Relaxed crystal structures

Ho2NBr2 (R-3m), relaxed in r2SCAN+rVV10:
{"group": "R-3m", "cell": {"a": 3.609, "c": 28.803}, "sites": [["Ho", "6c", 0, 0, 0.3774], ["N", "3a", 0, 0, 0], ["Br", "6c", 0, 0, 0.2224]]}

Ti2AsPo2 (R-3m), relaxed in r2SCAN+rVV10:
{"group": "R-3m", "cell": {"a": 3.764, "c": 29.81}, "sites": [["Ti", "6c", 0, 0, 0.3792], ["As", "3a", 0, 0, 0], ["Po", "6c", 0, 0, 0.2246]]}

La2NI2 (R-3m), relaxed in r2SCAN+rVV10:
{"group": "R-3m", "cell": {"a": 3.985, "c": 32.197}, "sites": [["La", "6c", 0, 0, 0.3759], ["N", "3a", 0, 0, 0], ["I", "6c", 0, 0, 0.2202]]}

La2I2Cl (R-3m), relaxed in r2SCAN+rVV10:
{"group": "R-3m", "cell": {"a": 4.313, "c": 31.555}, "sites": [["La", "6c", 0, 0, 0.3805], ["I", "6c", 0, 0, 0.2202], ["Cl", "3a", 0, 0, 0]]}

La2I2Br (R-3m), relaxed in r2SCAN+rVV10:
{"group": "R-3m", "cell": {"a": 4.42, "c": 31.68}, "sites": [["La", "6c", 0, 0, 0.383], ["I", "6c", 0, 0, 0.2195], ["Br", "3a", 0, 0, 0]]}

Ti2AsTe2 (R-3m), relaxed in r2SCAN+rVV10:
{"group": "R-3m", "cell": {"a": 3.713, "c": 28.932}, "sites": [["Ti", "6c", 0, 0, 0.3822], ["As", "3a", 0, 0, 0], ["Te", "6c", 0, 0, 0.2238]]}

La2SbI2 (R-3m), relaxed in r2SCAN+rVV10:
{"group": "R-3m", "cell": {"a": 4.545, "c": 32.809}, "sites": [["La", "6c", 0, 0, 0.3882], ["Sb", "3a", 0, 0, 0], ["I", "6c", 0, 0, 0.2171]]}

La2SbI2 (R-3m), relaxed in rev-vdW-DF2:
{"group": "R-3m", "cell": {"a": 4.527, "c": 32.724}, "sites": [["La", "6c", 0, 0, 0.3884], ["Sb", "3a", 0, 0, 0], ["I", "6c", 0, 0, 0.2167]]}

La2SbBr2 (R-3m), relaxed in r2SCAN+rVV10:
{"group": "R-3m", "cell": {"a": 4.469, "c": 30.164}, "sites": [["La", "6c", 0, 0, 0.3942], ["Sb", "3a", 0, 0, 0], ["Br", "6c", 0, 0, 0.2148]]}

La2NBr2 (R-3m), relaxed in r2SCAN+rVV10:
{"group": "R-3m", "cell": {"a": 3.892, "c": 29.98}, "sites": [["La", "6c", 0, 0, 0.38], ["N", "3a", 0, 0, 0], ["Br", "6c", 0, 0, 0.2187]]}
